Relaxed structures: P3121 GeO2(10-10) on P42/m La2Pd2O5(110)

2 cells of GeO2(10-10) on 1 of La2Pd2O5(110), with [0001] along [001]; the film is strained by −0.7% and −4.2% in the plane and +2.1% along its normal. The learned potential PET-MAD placed the film on the substrate, for up to three pairs of terminations. DFT then relaxed up to 6 Å on each side of the interface, with the rest of the substrate held and the rest of the film rigid, and the same atoms of each slab alone.

The strained slab of P3121 GeO2(10-10) alone (30 Ge and 60 O atoms), relaxed in r2SCAN+rVV10:
90
Lattice="5.6108 0 0 0 9.4439 0 0 0 35.84" pbc="T T F"
O 1.399 1.833 6.949
O 4.277 1.584 6.96
O 3.275 6.882 7.139
O 0.633 8.507 7.069
Ge 0.121 0.751 7.465
O 3.01 3.92 7.627
Ge 2.144 8.059 7.893
Ge 2.844 1.962 7.951
Ge 3.422 5.461 8.182
O 2.836 0.034 8.547
O 4.944 5.372 9.066
O 1.864 6.638 9.124
O 5.603 0.64 9.206
O 2.324 2.414 9.626
Ge 0.837 1.722 10.245
Ge 0.429 6.219 10.15
O 5.233 2.94 10.61
O 5.083 7.596 10.601
O 1.27 5.458 11.497
O 1.235 0.752 11.64
O 4.079 5.064 11.943
O 4.098 0.369 11.973
Ge 4.567 3.388 12.143
Ge 4.564 8.154 12.164
Ge 2.626 1.049 12.622
Ge 2.626 5.771 12.622
O 3.095 2.711 12.837
O 3.095 7.432 12.837
O 0.302 3.16 13.227
O 0.302 7.882 13.227
O 2.155 0.459 14.188
O 2.155 5.181 14.188
Ge 0.779 4.175 14.563
Ge 0.779 8.897 14.563
O 5.012 0.462 14.938
O 5.012 5.184 14.938
O 1.277 3.171 15.895
O 1.277 7.893 15.895
O 4.071 2.702 16.294
O 4.071 7.424 16.294
Ge 4.549 1.044 16.512
Ge 4.549 5.766 16.512
Ge 2.626 3.41 16.98
Ge 2.626 8.132 16.98
O 3.095 0.349 17.195
O 3.095 5.071 17.195
O 0.302 0.799 17.586
O 0.302 5.521 17.586
O 2.155 2.82 18.547
O 2.155 7.542 18.547
Ge 0.779 1.814 18.921
Ge 0.779 6.536 18.921
O 5.012 2.823 19.296
O 5.012 7.545 19.296
O 1.277 0.81 20.253
O 1.277 5.532 20.253
O 4.071 0.341 20.652
O 4.071 5.063 20.652
Ge 4.549 3.405 20.87
Ge 4.549 8.127 20.87
Ge 2.626 1.049 21.339
Ge 2.626 5.771 21.339
O 3.095 2.711 21.553
O 3.095 7.432 21.553
O 0.302 3.16 21.944
O 0.302 7.882 21.944
O 2.152 0.457 22.903
O 2.152 5.179 22.903
Ge 0.801 4.147 23.288
Ge 0.801 8.869 23.288
O 5.033 0.409 23.736
O 5.033 5.131 23.736
O 1.297 3.061 24.561
O 1.297 7.783 24.561
Ge 4.507 0.948 25.3
O 4.115 2.655 25.258
Ge 4.507 5.67 25.3
O 4.115 7.377 25.258
Ge 2.565 3.323 25.736
Ge 2.565 8.045 25.736
O 2.988 0.287 25.847
O 2.988 5.009 25.847
O 0.202 0.755 26.462
O 0.202 5.477 26.462
O 1.992 2.773 27.283
O 1.992 7.495 27.283
Ge 0.483 2.007 27.673
Ge 0.483 6.729 27.673
O 5.129 2.387 28.916
O 5.129 7.109 28.916

The interface (30 Ge, 20 La, 110 O and 20 Pd atoms), relaxed in r2SCAN+rVV10:
180
Lattice="5.6108 0 0 0 9.4439 0 0 0 57.6" pbc="T T F"
O 1.453 3.623 6.637
O 4.158 3.625 6.637
La 5.61 8.304 6.791
Pd 2.804 5.053 7.031
O 1.409 6.567 7.416
O 4.201 6.567 7.412
La 2.806 1.966 7.665
Pd 0 3.375 7.968
O 1.38 9.398 8.165
O 4.235 9.397 8.174
Pd 5.609 6.077 8.816
La 2.805 7.661 9.127
O 1.378 2.851 9.418
O 4.235 2.854 9.418
Pd 2.804 4.278 9.797
La 0.001 0.751 10.088
O 1.435 5.715 10.236
O 4.174 5.717 10.235
O 1.434 8.496 11.206
O 4.178 8.498 11.208
La -0.001 3.983 11.354
Pd 2.805 0.453 11.734
O 1.36 1.863 12.117
O 4.251 1.863 12.117
La 2.805 6.471 12.343
Pd 0 8.094 12.63
O 1.403 4.722 13.083
O 4.208 4.722 13.083
Pd 0 1.349 13.537
La 2.805 2.973 13.824
O 1.36 7.581 14.05
O 4.251 7.581 14.05
Pd 2.805 8.991 14.433
La 0 5.462 14.832
O 1.445 0.966 14.946
O 4.165 0.966 14.946
O 1.445 3.756 15.943
O 4.165 3.756 15.943
La 0 8.704 16.057
Pd 2.805 5.175 16.456
O 1.36 6.585 16.839
O 4.251 6.585 16.839
La 2.805 1.748 17.065
Pd 0 3.372 17.352
O 1.403 0 17.805
O 4.208 0 17.805
Pd 0 6.072 18.258
La 2.805 7.695 18.546
O 1.36 2.859 18.771
O 4.251 2.859 18.771
Pd 2.805 4.269 19.155
La 0 0.74 19.554
O 1.445 5.688 19.668
O 4.165 5.688 19.668
O 1.445 8.478 20.665
O 4.165 8.478 20.665
La 0 3.982 20.779
Pd 2.805 0.453 21.178
O 1.36 1.863 21.561
O 4.251 1.863 21.561
La 2.805 6.471 21.787
Pd 0 8.094 22.074
O 1.403 4.722 22.527
O 4.208 4.722 22.527
Pd 0 1.349 22.98
La 2.805 2.973 23.268
O 1.36 7.581 23.493
O 4.251 7.581 23.493
Pd 2.805 8.991 23.877
La 5.609 5.477 24.254
O 1.432 0.946 24.396
O 4.172 0.957 24.404
O 1.442 3.76 25.392
O 4.161 3.771 25.391
La 5.568 8.711 25.567
Pd 2.799 5.198 25.874
O 1.377 6.629 26.215
O 4.199 6.635 26.215
La 2.809 1.754 26.485
Pd 5.602 3.388 26.797
O 1.355 0.07 27.333
Pd 5.591 6.048 27.532
O 4.176 9.442 27.482
O 1.419 2.848 28.134
O 4.181 2.88 28.145
La 2.639 7.657 28.156
Pd 2.756 4.279 28.654
La 0.002 0.981 28.971
O 4.241 5.811 29.024
O 1.285 5.73 29.063
O 0.73 8.164 29.8
Ge 5.439 6.684 30.106
O 3.844 7.784 30.588
O 0.676 3.329 30.771
O 3.606 2.749 30.885
Ge 2.225 3.543 31.607
O 5.484 5.911 31.709
O 5.602 1.002 31.917
Ge 5.053 2.7 31.872
O 2.552 5.175 32.072
O 2.849 0.434 32.164
Ge 3.382 8.197 32.188
Ge 1.208 6.05 32.815
Ge 1.439 0.994 32.989
O 1.918 7.616 32.999
O 1.739 2.725 33.123
O 4.523 3.31 33.399
O 4.675 7.991 33.369
O 0.742 5.379 34.359
O 0.861 0.499 34.54
Ge 5.033 4.294 34.741
Ge 5.018 8.98 34.753
O 3.637 0.545 35.105
O 3.618 5.237 35.121
O 5.475 3.228 36.066
O 5.475 7.95 36.066
O 2.658 2.76 36.465
O 2.658 7.481 36.465
Ge 3.136 1.102 36.684
Ge 3.136 5.824 36.684
Ge 1.213 3.467 37.152
Ge 1.213 8.189 37.152
O 1.682 0.407 37.366
O 1.682 5.129 37.366
O 4.5 0.856 37.757
O 4.5 5.578 37.757
O 0.742 2.877 38.718
O 0.742 7.599 38.718
Ge 4.977 1.871 39.092
Ge 4.977 6.593 39.092
O 3.599 2.88 39.467
O 3.599 7.602 39.467
O 5.475 0.867 40.425
O 5.475 5.589 40.425
O 2.658 0.399 40.823
O 2.658 5.12 40.823
Ge 3.136 3.463 41.042
Ge 3.136 8.185 41.042
Ge 1.213 1.106 41.51
Ge 1.213 5.828 41.51
O 1.682 2.768 41.725
O 1.682 7.49 41.725
O 4.5 3.217 42.115
O 4.5 7.939 42.115
O 0.742 0.516 43.076
O 0.742 5.238 43.076
Ge 4.977 4.232 43.451
Ge 4.977 8.954 43.451
O 3.599 0.519 43.825
O 3.599 5.241 43.825
O 5.475 3.228 44.783
O 5.475 7.95 44.783
O 2.658 2.76 45.181
O 2.658 7.481 45.181
Ge 3.136 1.102 45.4
Ge 3.136 5.824 45.4
Ge 1.211 3.468 45.864
Ge 1.211 8.19 45.864
O 1.681 0.407 46.081
O 1.681 5.129 46.081
O 4.474 0.84 46.493
O 4.474 5.562 46.493
O 0.719 2.882 47.427
O 0.719 7.604 47.427
Ge 4.953 1.875 47.81
Ge 4.953 6.597 47.81
O 3.563 2.762 48.334
O 3.563 7.484 48.334
O 0.066 0.753 48.998
O 0.066 5.475 48.998
O 2.907 0.317 49.815
Ge 1.467 1.216 49.844
O 2.907 5.039 49.815
Ge 1.467 5.938 49.844
Ge 3.487 3.356 50.047
Ge 3.487 8.078 50.047
O 1.838 2.735 50.493
O 1.838 7.457 50.493
O 4.861 3.085 50.916
O 4.861 7.807 50.916

The strained slab of P3121 GeO2(10-10) alone (30 Ge and 60 O atoms), relaxed in r2SCAN+rVV10:
90
Lattice="5.6108 0 0 0 9.4439 0 0 0 35.84" pbc="T T F"
O 0.024 6.577 6.918
Ge 4.869 6.738 8.333
O 3.519 7.772 8.742
O 3.463 2.986 8.8
O 0.61 3.467 8.801
Ge 4.918 2.739 9.723
Ge 2.112 3.614 9.698
O 5.208 5.953 9.866
O 5.447 1.078 10.006
O 2.354 5.288 10.098
O 2.676 0.519 10.253
Ge 3.137 8.289 10.357
Ge 1.006 6.082 10.896
Ge 1.264 1.126 11.061
O 1.633 7.692 11.051
O 1.694 2.816 11.225
O 4.459 3.377 11.307
O 4.476 8.034 11.447
O 0.581 5.404 12.438
O 0.728 0.556 12.607
Ge 4.872 4.276 12.736
Ge 4.891 9.035 12.807
O 3.493 0.578 13.132
O 3.458 5.221 13.145
O 5.321 3.238 14.091
O 5.321 7.96 14.091
O 2.504 2.769 14.489
O 2.504 7.491 14.489
Ge 2.982 1.111 14.707
Ge 2.982 5.833 14.707
Ge 1.059 3.477 15.176
Ge 1.059 8.199 15.176
O 1.528 0.416 15.39
O 1.528 5.138 15.39
O 4.346 0.866 15.781
O 4.346 5.588 15.781
O 0.588 2.887 16.742
O 0.588 7.609 16.742
Ge 4.823 1.881 17.116
Ge 4.823 6.603 17.116
O 3.445 2.89 17.491
O 3.445 7.612 17.491
O 5.321 0.877 18.449
O 5.321 5.599 18.449
O 2.504 0.408 18.847
O 2.504 5.13 18.847
Ge 2.982 3.472 19.066
Ge 2.982 8.194 19.066
Ge 1.059 1.116 19.534
Ge 1.059 5.838 19.534
O 1.528 2.777 19.749
O 1.528 7.499 19.749
O 4.346 3.227 20.139
O 4.346 7.949 20.139
O 0.588 0.526 21.1
O 0.588 5.248 21.1
Ge 4.823 4.242 21.475
Ge 4.823 8.964 21.475
O 3.445 0.529 21.849
O 3.445 5.251 21.849
O 5.321 3.238 22.807
O 5.321 7.96 22.807
O 2.504 2.769 23.205
O 2.504 7.491 23.205
Ge 2.982 1.111 23.424
Ge 2.982 5.833 23.424
Ge 1.057 3.478 23.888
Ge 1.057 8.2 23.888
O 1.527 0.417 24.105
O 1.527 5.139 24.105
O 4.32 0.849 24.517
O 4.32 5.571 24.517
O 0.565 2.892 25.451
O 0.565 7.614 25.451
Ge 4.799 1.884 25.834
Ge 4.799 6.606 25.834
O 3.409 2.772 26.358
O 3.409 7.494 26.358
O 5.523 0.763 27.022
O 5.523 5.485 27.022
O 2.753 0.327 27.839
O 2.753 5.049 27.839
Ge 1.313 1.225 27.869
Ge 1.313 5.947 27.869
Ge 3.333 3.365 28.071
Ge 3.333 8.087 28.071
O 1.684 2.744 28.517
O 1.684 7.466 28.517
O 4.707 3.094 28.94
O 4.707 7.816 28.94

The interface (30 Ge, 20 La, 110 O and 20 Pd atoms), relaxed in r2SCAN+rVV10:
180
Lattice="5.6108 0 0 0 9.4439 0 0 0 60.48" pbc="T T F"
La 5.61 5.403 7.31
O 1.379 3.662 7.921
O 4.235 3.664 7.92
Pd 2.806 5.02 8.414
O 1.386 6.418 8.818
O 4.229 6.42 8.816
La 2.805 1.714 9.152
Pd 0 3.331 9.407
O 1.459 0.063 9.83
O 4.153 0.066 9.835
Pd 5.61 6.051 10.298
La 2.808 7.794 10.466
O 1.374 2.885 10.813
O 4.239 2.888 10.812
Pd 2.805 4.304 11.18
La 0.002 0.679 11.477
O 1.433 5.707 11.681
O 4.176 5.708 11.681
O 1.452 8.47 12.678
O 4.162 8.474 12.678
La 5.61 3.951 12.802
Pd 2.805 0.453 13.179
O 1.36 1.863 13.563
O 4.251 1.863 13.563
La 2.805 6.471 13.789
Pd 0 8.094 14.076
O 1.403 4.722 14.529
O 4.208 4.722 14.529
Pd 0 1.349 14.982
La 2.805 2.973 15.269
O 1.36 7.581 15.495
O 4.251 7.581 15.495
Pd 2.805 8.991 15.878
La 0 5.462 16.277
O 1.445 0.966 16.391
O 4.165 0.966 16.391
O 1.445 3.756 17.388
O 4.165 3.756 17.388
La 0 8.704 17.502
Pd 2.805 5.175 17.901
O 1.36 6.585 18.285
O 4.251 6.585 18.285
La 2.805 1.748 18.51
Pd 0 3.372 18.797
O 1.403 0 19.251
O 4.208 0 19.251
Pd 0 6.072 19.704
La 2.805 7.695 19.991
O 1.36 2.859 20.217
O 4.251 2.859 20.217
Pd 2.805 4.269 20.6
La 0 0.74 20.999
O 1.445 5.688 21.113
O 4.165 5.688 21.113
O 1.445 8.478 22.11
O 4.165 8.478 22.11
La 0 3.982 22.224
Pd 2.805 0.453 22.623
O 1.36 1.863 23.007
O 4.251 1.863 23.007
La 2.805 6.471 23.232
Pd 0 8.094 23.52
O 1.403 4.722 23.973
O 4.208 4.722 23.973
Pd 0 1.349 24.426
La 2.805 2.973 24.713
O 1.36 7.581 24.939
O 4.251 7.581 24.939
Pd 2.805 8.991 25.322
La 5.609 5.503 25.692
O 1.437 0.964 25.832
O 4.155 0.976 25.822
O 1.415 3.775 26.829
O 4.136 3.787 26.769
La 5.591 8.74 27.009
Pd 2.782 5.153 27.38
O 1.337 6.544 27.837
O 4.27 6.508 27.79
La 2.691 1.647 27.968
Pd 5.542 3.432 28.166
O 4.111 9.4 28.602
O 1.406 9.371 28.691
Pd 5.572 6.053 29.262
La 2.829 7.785 29.347
O 4.055 2.972 29.466
O 1.245 2.997 29.681
Pd 2.725 4.341 30.073
O 4.183 5.565 30.664
O 1.419 5.685 30.871
La 5.243 3.333 31.318
O 2.3 8.245 31.906
O 3.595 1.489 32.138
Ge 1.978 6.494 32.336
Ge 2.372 0.48 32.707
O 0.879 1.589 32.985
O 0.447 6.567 33.183
O 2.922 5.317 33.331
O 5.239 3.891 34.036
O 2.536 9.228 34.325
Ge 0.24 2.263 34.501
O 5.395 8.872 34.609
Ge 3.904 4.899 34.734
Ge 0.25 7.208 34.767
Ge 3.94 0.108 35.28
O 4.389 1.775 35.321
O 4.519 6.358 35.466
O 1.53 2.153 35.66
O 1.68 6.94 35.723
O 3.264 4.224 36.215
Ge 2.047 3.211 36.942
O 3.504 9.004 36.861
Ge 2.094 7.991 37.042
O 0.688 4.221 37.381
O 0.691 8.971 37.378
O 2.56 2.232 38.328
O 2.56 6.954 38.328
O 5.354 1.763 38.726
O 5.354 6.485 38.726
Ge 0.222 0.105 38.945
Ge 0.222 4.827 38.945
Ge 3.909 2.471 39.413
Ge 3.909 7.193 39.413
O 4.378 4.132 39.628
O 4.378 8.854 39.628
O 1.585 4.582 40.019
O 1.585 9.304 40.019
O 3.438 1.881 40.979
O 3.438 6.603 40.979
Ge 2.062 0.875 41.354
Ge 2.062 5.597 41.354
O 0.684 1.884 41.729
O 0.684 6.606 41.729
O 2.56 4.593 42.686
O 2.56 9.315 42.686
O 5.354 4.124 43.085
O 5.354 8.846 43.085
Ge 0.222 2.466 43.303
Ge 0.222 7.188 43.303
Ge 3.909 0.11 43.772
Ge 3.909 4.832 43.772
O 4.378 1.771 43.986
O 4.378 6.493 43.986
O 1.585 2.221 44.377
O 1.585 6.943 44.377
O 3.438 4.242 45.338
O 3.438 8.964 45.338
Ge 2.062 3.236 45.712
Ge 2.062 7.958 45.712
O 0.684 4.245 46.087
O 0.684 8.967 46.087
O 2.56 2.232 47.045
O 2.56 6.954 47.045
O 5.354 1.763 47.443
O 5.354 6.485 47.443
Ge 0.222 0.105 47.661
Ge 0.222 4.827 47.661
Ge 3.907 2.472 48.126
Ge 3.907 7.194 48.126
O 4.377 4.133 48.343
O 4.377 8.855 48.343
O 1.56 4.565 48.755
O 1.56 9.287 48.755
O 3.415 1.886 49.689
O 3.415 6.608 49.689
Ge 2.038 0.878 50.071
Ge 2.038 5.6 50.071
O 0.648 1.766 50.595
O 0.648 6.488 50.595
O 2.762 4.479 51.26
O 2.762 9.201 51.26
Ge 4.163 0.219 52.106
O 5.603 4.043 52.077
Ge 4.163 4.941 52.106
O 5.603 8.765 52.077
Ge 0.573 2.359 52.309
Ge 0.573 7.081 52.309
O 4.535 1.738 52.754
O 4.535 6.46 52.754
O 1.947 2.088 53.177
O 1.947 6.81 53.177
